Relaxed structures from a DFT study of an O vacancy near the interface of amorphous HfO2 on amorphous In3GaZn2O8

They can include metastable forms and reference structures, such as a clean host or a free molecule. Learned potentials proposed many of the starting structures, and made any amorphous part.

A periodic cell (Ga20Hf80In60O319Zn40, charge +1, net moment 1 μB), relaxed in HSE06:
519
Lattice="11 11 0 -11 11 0 0 0 26.6804" pbc="T T T"
O 4.344 5.772 0.328
In 1.719 9.244 0.27
O 4.336 16.787 0.328
In 1.71 20.253 0.276
O -5.949 11.025 0.534
O 5.043 11.016 0.529
O -7.529 8.294 0.722
O 3.479 8.287 0.721
Ga 0.831 15.077 0.743
Ga 0.833 4.076 0.757
O -0.493 5.395 0.912
O -0.492 16.396 0.911
In -1.361 1.818 0.961
In -1.359 12.831 0.951
O 0.405 7.787 1.116
Zn -5.937 12.892 1.099
Zn 5.071 12.874 1.106
O 0.402 18.791 1.12
O -3.978 5.314 1.433
Zn -4.098 7.406 1.43
Zn 6.907 7.405 1.426
O -3.968 16.314 1.43
O -3.566 9.669 1.473
O 7.429 9.668 1.475
O -2.142 7.359 1.577
O -2.14 18.361 1.572
In -1.382 9.403 1.792
In -1.375 20.396 1.802
O 0.601 2.594 1.917
O 0.706 10.212 1.905
In 1.903 11.942 1.946
O 0.603 13.591 1.904
O 0.714 21.207 1.928
O 1.938 5.063 1.977
In -6.16 9.525 1.969
In 4.849 9.524 1.973
In -9.106 11.943 1.97
O 1.94 16.065 1.958
In 3.661 6.524 2.105
In 3.662 17.528 2.107
In -2.106 5.273 2.341
Zn -3.784 11.417 2.289
Zn 7.223 11.399 2.326
In -2.1 16.277 2.349
Ga 0.734 6.464 2.399
O 3.567 13.146 2.444
O -7.441 13.16 2.43
Zn -5.059 15.139 2.449
Zn 5.936 15.127 2.446
Ga 0.735 17.463 2.398
O -1.761 11.417 2.476
O 9.247 11.406 2.484
O -4.562 13.288 2.51
O 6.452 13.282 2.502
O -1.824 3.216 2.768
O -5.626 7.634 2.766
O 5.377 7.63 2.759
O -1.824 14.213 2.765
O 3.113 10.41 2.941
O -7.886 10.411 2.959
Zn 3.025 3.821 3.288
O 2.118 7.362 3.266
Zn 3.022 14.821 3.257
O 2.124 18.351 3.27
O 4.604 5.042 3.447
O 4.604 16.04 3.444
O -5.228 10.71 3.548
O 5.768 10.706 3.568
O -0.5 5.961 3.653
In 1.534 9.251 3.715
O -0.503 16.979 3.654
In 1.552 20.236 3.745
Zn -6.77 11.868 3.836
O -0.744 9.103 3.886
Zn 4.207 11.845 3.869
O -0.726 20.107 3.904
In -0.002 3.389 3.998
Zn -3.229 13.437 3.959
Zn 7.775 13.438 3.953
In 0.006 14.351 3.996
O -3.098 5.638 4.231
O -3.1 16.638 4.233
O 0.661 1.313 4.314
O 0.672 12.28 4.303
In -1.061 11.13 4.514
In 9.96 11.127 4.532
In -5.245 6.581 4.663
In 5.756 6.593 4.66
In -1.779 7.391 4.653
In -1.769 18.396 4.67
O 1.851 3.98 4.786
O 1.854 14.978 4.752
O -3.739 8.096 4.882
O 7.271 8.103 4.872
O -2.995 11.682 4.939
O 8.023 11.68 4.923
In -4.383 9.94 5.319
In 6.635 9.943 5.34
O -7.526 12.345 5.488
O 3.477 12.296 5.541
O -1.2 14.668 5.634
O -1.19 3.7 5.651
O 3.822 6.912 5.693
O -3.942 14.1 5.663
O 7.081 14.088 5.661
O 3.841 17.886 5.737
Ga -2.906 4.655 5.838
O -9.147 9.187 5.804
O 1.847 9.277 5.771
Ga -2.909 15.654 5.833
In 2.585 5.277 6.231
In 2.608 16.228 6.219
O -4.69 5.477 6.322
O -6.274 9.708 6.346
In 1.529 12.116 6.259
In -9.472 12.231 6.257
O -4.687 16.507 6.332
O 4.75 9.699 6.356
O -1.115 7.91 6.533
O -0.356 11.028 6.517
O 10.683 11.055 6.549
O -1.105 18.931 6.548
Ga -7.626 8.436 6.6
Ga 3.357 8.465 6.558
Ga -6.751 11.422 6.891
In -3.401 12.443 6.94
In 7.659 12.438 6.926
Zn -5.503 14.607 6.858
Zn 5.509 14.567 6.852
Zn 0.283 9.166 6.952
Ga 4.267 11.391 6.958
Zn 0.297 20.187 6.982
O -3.601 10.384 7.198
O 7.507 10.374 7.188
O -5.454 12.593 7.406
O 5.599 12.557 7.394
O -2.192 16.308 7.433
O 3.819 4.258 7.49
O -2.216 5.319 7.454
O 1.008 5.53 7.501
O 3.827 15.2 7.485
O 1.012 16.493 7.462
In -0.449 3.994 7.684
In -0.444 14.953 7.661
O 0.853 2.303 7.94
Ga -1.877 7.059 7.928
O -8.286 11.327 7.865
O 2.73 11.272 7.938
O 0.84 13.237 7.921
Ga -1.839 18.035 7.929
O -1.911 2.31 8.076
Zn -4.572 6 8.136
O -1.944 13.305 8.067
Zn -4.572 17.041 8.143
O 2.86 8.091 8.31
O -8.056 8.092 8.406
In -0.732 11.578 8.551
In 10.319 11.581 8.597
O -3.489 7.566 8.707
O -3.434 18.557 8.738
O 0.428 9.752 8.847
O 6.349 15.032 8.797
O -4.655 15.076 8.797
O 0.522 20.736 8.886
Zn 1.425 6.725 9.003
Zn 1.412 17.659 8.977
In -4.023 9.659 9.067
In 7.122 9.671 9.078
O -0.628 7.037 9.291
O -0.589 18 9.277
Zn -5.603 12.362 9.426
Zn 5.494 12.351 9.41
Zn 2.121 12.935 9.37
Zn -8.922 13.055 9.423
In 4.318 4.475 9.518
In 2.517 9.799 9.529
In -8.368 9.931 9.479
O 5.155 10.415 9.531
In 4.328 15.415 9.526
O -6.04 10.429 9.567
O -5.708 6.372 9.733
O -2.024 10.057 9.681
In -2.964 3.343 9.778
O -0.971 4.25 9.811
O 5.314 6.409 9.763
O 9.097 10.053 9.759
O -3.74 12.284 9.762
O 7.348 12.259 9.799
In -2.985 14.35 9.772
O -0.972 15.224 9.788
O 4 13.414 9.893
O -7.033 13.496 9.925
Ga -0.587 8.802 10.231
O 2.675 16.604 10.203
O 2.672 5.66 10.276
Ga -0.464 19.771 10.276
O -0.547 1.233 10.534
O -0.589 12.198 10.507
In -7.278 7.331 10.676
O 1.317 8.045 10.706
O -8.713 11.524 10.743
Ga -1.239 5.911 10.784
O 2.287 11.454 10.767
Ga -1.193 16.883 10.788
O 1.307 18.882 10.757
In 3.789 7.276 10.872
In -4.06 7.035 10.988
In 7.012 7.048 10.99
O -3.034 5.257 11.148
O -4.448 9.053 11.11
O 1.631 3.036 11.22
O 6.747 9.075 11.175
In -2.483 11.569 11.246
O 1.653 13.961 11.193
O -2.998 16.26 11.175
O -1.931 7.642 11.31
In 8.585 11.596 11.322
O -1.81 18.639 11.318
O 3.642 9.194 11.393
O -7.5 9.163 11.496
Ga -5.895 10.142 11.547
Ga 5.252 10.139 11.461
In -0.386 3.058 11.644
In -0.379 14.011 11.595
O -2.465 2.729 11.812
Zn 0.701 11.307 11.815
O -2.462 13.697 11.798
Zn -10.241 11.377 11.895
In 3.556 12.915 11.927
O -0.397 9.697 11.97
In -7.489 12.952 11.972
O 4.031 15.045 12.111
In 2.043 15.8 12.084
O -0.175 20.659 12.071
O 3.978 4.066 12.196
In 2.019 4.851 12.165
O -0.129 5.314 12.178
O -5.643 11.895 12.236
O 5.438 11.88 12.243
O -0.12 16.194 12.172
O -5.793 6.807 12.437
O 5.264 6.755 12.47
In 1.253 8.435 12.796
In 1.31 19.277 12.803
Zn -2.902 4.263 12.917
Zn -2.916 15.219 12.93
O -3.049 10.685 12.991
In -1.986 8.79 13.061
O 8.154 10.744 13.15
In -1.888 19.767 13.076
O -0.265 1.476 13.168
O -0.149 12.437 13.175
Ga 4.943 16.153 13.209
Ga 4.976 5.112 13.27
O 2.236 17.441 13.439
O 2.245 6.593 13.494
O 5.17 9.768 13.531
O -8.499 11.987 13.559
O 2.737 12.007 13.65
O -5.862 9.86 13.651
O 6.412 15.229 13.75
Zn 3.217 10.139 13.844
O -4.594 15.13 13.794
O -0.365 7.639 13.948
Zn -5.244 8.028 13.925
Zn 5.831 7.99 13.939
O -0.352 18.506 13.91
O 1.12 3.9 13.977
O 1.261 14.861 13.968
O -3.308 18.664 14.015
O -3.378 7.707 14.053
Hf -4.675 11.406 14.193
Hf 6.203 11.37 14.226
Zn -7.684 10.376 14.329
O -1.745 4.685 14.412
Hf 0.057 5.693 14.388
O -1.723 15.592 14.409
Hf 0.076 16.601 14.381
Hf 1.051 1.991 14.71
Zn 9.585 11.637 14.683
Hf 1.195 12.991 14.655
O 2.213 19.759 14.67
Zn -1.199 11.728 14.765
O 4.318 5.298 15.011
O 4.334 16.332 14.976
O 2.361 8.917 15.131
O -5.805 12.939 15.084
O 5.294 13.015 15.08
Hf 3.112 6.969 15.45
O -10.63 10.91 15.4
O 0.522 10.924 15.433
O -2.935 11.431 15.376
Hf 3.074 17.962 15.382
Zn -2.681 6.768 15.533
O 7.813 11.312 15.541
Zn -2.686 17.743 15.541
O -0.728 2.345 15.669
O 4.928 7.891 15.663
O -6.156 7.974 15.664
O -0.53 13.424 15.694
Hf 5.889 14.987 15.701
Hf -5.183 14.902 15.76
O 1.507 5.835 15.95
O 5.223 10.698 16.006
O 1.516 16.782 15.958
O -5.167 10.766 16.166
O -8.619 13.346 16.228
O -0.964 6 16.263
O -7.923 10.731 16.285
O 2.469 13.131 16.294
O -0.97 16.972 16.255
Hf -1.716 3.932 16.412
O -3.985 5.491 16.372
O -3.506 13.807 16.369
O 7.527 13.859 16.373
Hf -1.737 14.89 16.41
O -4.017 16.445 16.353
Hf 1.116 9.566 16.717
Hf -9.669 9.748 16.671
Hf -6.682 12.219 16.829
Hf 4.377 12.417 16.826
O 7.614 7.967 17.031
O -3.374 7.955 17.061
Hf -5.224 8.927 17.166
Hf 5.748 8.966 17.158
Hf -3.222 11.93 17.302
O -6.386 14.396 17.311
O 4.71 14.432 17.258
O 2.428 18.828 17.273
O 2.447 7.758 17.422
O -0.274 8.256 17.396
Hf 7.834 12.045 17.397
O -0.246 19.313 17.393
O 0.126 4.104 17.598
O -1.493 10.673 17.631
O 0.082 15.091 17.628
Hf 0.621 6.352 17.721
O 9.456 10.733 17.716
Hf 0.618 17.448 17.687
Hf 2.024 3.305 17.912
Hf 1.942 14.314 17.888
O -2.355 4.68 18.218
O 5.945 12.327 18.249
O -2.389 15.66 18.205
O -1.725 2.118 18.317
Hf -3.896 6.042 18.343
O -5.063 12.288 18.305
O -1.78 13.053 18.274
Hf -3.924 17.05 18.305
Hf -1.999 19.848 18.324
O -5.7 7.401 18.422
O 5.28 7.461 18.402
Hf -2.037 8.843 18.385
O 7.144 10.082 18.425
O 1.379 10.66 18.378
O -6.511 9.895 18.516
O 4.379 9.944 18.478
O -3.782 10.053 18.509
O -9.725 10.686 18.48
O -7.636 12.882 18.674
O 3.393 13.006 18.705
O 2.164 16.128 18.745
O 2.147 5.155 18.771
O 0.914 13.1 19.098
O 0.91 2.15 19.156
Hf -0.51 11.569 19.217
Hf -0.504 0.574 19.27
O -5.061 15.842 19.254
O 5.961 15.845 19.296
Hf -7.38 8.146 19.407
Hf 3.544 8.157 19.361
Hf -5.762 14.018 19.431
Hf -1.001 14.679 19.445
Hf -0.944 3.694 19.471
O -2.656 7.209 19.521
Hf 5.243 14.043 19.459
O -0.329 16.875 19.518
O -2.664 18.213 19.473
O -0.336 5.859 19.552
O 1.498 18.705 19.747
O 1.44 7.722 19.8
O -0.978 9.53 19.985
Hf -5.128 10.7 20.02
Hf 5.872 10.671 20.016
Hf 2.531 11.675 20.043
O -0.995 20.489 19.999
Hf -8.504 11.682 20.093
O -4.18 13.491 20.505
O 6.825 13.469 20.495
Hf 1.521 16.768 20.648
O -1.16 1.951 20.744
O -2.307 4.511 20.739
Hf 1.515 5.784 20.686
O 3.601 6.588 20.657
O -8.292 9.712 20.735
O 2.712 9.706 20.736
O -6.486 12.04 20.724
O 4.529 12.027 20.702
O -1.155 12.924 20.7
O -2.308 15.522 20.733
O 3.621 17.556 20.666
O -5.944 9.03 20.902
O 5.072 9.043 20.887
O -10.356 11.183 21.022
O 0.673 11.188 20.954
O 0.475 14.976 21.019
O 0.474 4.003 21.082
O -6.699 14.703 21.141
Hf -1.715 17.366 21.131
Hf -1.712 6.343 21.183
Hf 0.699 9.088 21.219
O 4.325 14.696 21.169
Hf 0.697 20.071 21.189
O 7.339 10.635 21.318
O -3.697 10.631 21.368
O -8.695 12.931 21.72
O 2.321 12.918 21.683
O 0.089 6.979 21.927
O 0.096 17.982 21.883
Hf -3.533 14.513 22.016
Hf 7.477 14.497 22.013
Hf 0.328 2.15 22.105
O -2.965 7.623 22.118
Hf 0.344 13.141 22.062
O -2.964 18.63 22.092
Hf 4.386 5.507 22.222
Hf 4.385 16.502 22.254
O -4.595 5.22 22.398
O -4.599 16.236 22.382
O 2.246 16.63 22.544
O 2.263 5.651 22.563
Hf -7.107 9.149 22.603
Hf 3.903 9.139 22.586
Hf 8.211 9.546 22.649
Hf -2.81 9.543 22.676
Hf 4.156 13.143 22.655
Hf -6.849 13.159 22.655
O 1.958 8.575 22.831
O -0.792 9.42 22.791
O 1.958 19.563 22.819
O -0.778 20.406 22.797
O -2.157 5.364 23.093
O -6.8 11.044 23.122
O 4.22 11.03 23.111
O -2.157 16.372 23.076
O -2.114 2.632 23.292
O -6.208 7.384 23.275
O 4.799 7.382 23.264
O -4.814 13.37 23.261
O 6.192 13.355 23.255
O -2.125 13.629 23.28
O 4.038 4.06 23.629
O 4.031 15.042 23.644
O 0.606 0.68 23.738
O 0.602 11.674 23.709
O 0.424 3.249 23.838
Hf -3.745 6.598 23.817
Hf 1.347 6.883 23.848
O 0.421 14.241 23.8
Hf -3.741 17.61 23.801
Hf 1.344 17.873 23.828
O 8.62 10.93 24.234
O -3.734 8.661 24.273
O 7.282 8.67 24.251
O -2.389 10.927 24.252
O 3.203 12.811 24.546
Hf -1.282 15.214 24.538
Hf -1.281 4.212 24.564
O -7.788 12.838 24.566
Hf -0.492 10.258 24.69
Hf -3.471 12.717 24.684
Hf 7.536 12.708 24.685
Hf -0.49 21.252 24.692
O -7.256 9.215 24.849
O 3.747 9.204 24.844
O -0.074 5.918 24.914
O -4.866 11.206 24.945
O 6.137 11.203 24.946
O -0.071 16.913 24.904
O -5.254 5.81 25.004
O 5.757 5.815 24.998
O 2.81 17.317 25.043
O 2.81 6.318 25.06
O 0.587 8.517 25.243
O 0.589 19.511 25.244
Hf 1.175 1.9 25.281
Hf -6.873 11.13 25.27
Hf 4.129 11.114 25.265
Hf 1.172 12.903 25.251
O -2.966 3.516 25.496
O -2.595 6.267 25.493
O -2.959 14.523 25.488
O -2.591 17.278 25.48
Hf 3.852 4.341 25.6
Hf -6.515 7.409 25.599
Hf 4.493 7.4 25.598
Hf 3.851 15.35 25.61
Hf -3.707 9.905 26.084
Hf 7.3 9.901 26.081
O -0.146 0.564 26.205
O -0.408 3.119 26.217
O -1.703 9.16 26.216
O -0.15 11.579 26.185
O -0.403 14.128 26.197
O -1.701 20.16 26.216
O 2.162 3.524 26.28
Zn -4.245 4.696 26.312
O 2.162 14.515 26.268
Zn -4.239 15.704 26.306
Hf -0.977 7.119 26.367
O -5.726 14.188 26.387
O 5.261 14.193 26.41
Hf -0.974 18.117 26.361
O 6.055 8.305 26.55
O -8.616 11.306 26.52
O 2.381 11.297 26.508
O -4.957 8.311 26.562
O -3.048 11.974 26.634
O 7.961 11.963 26.626
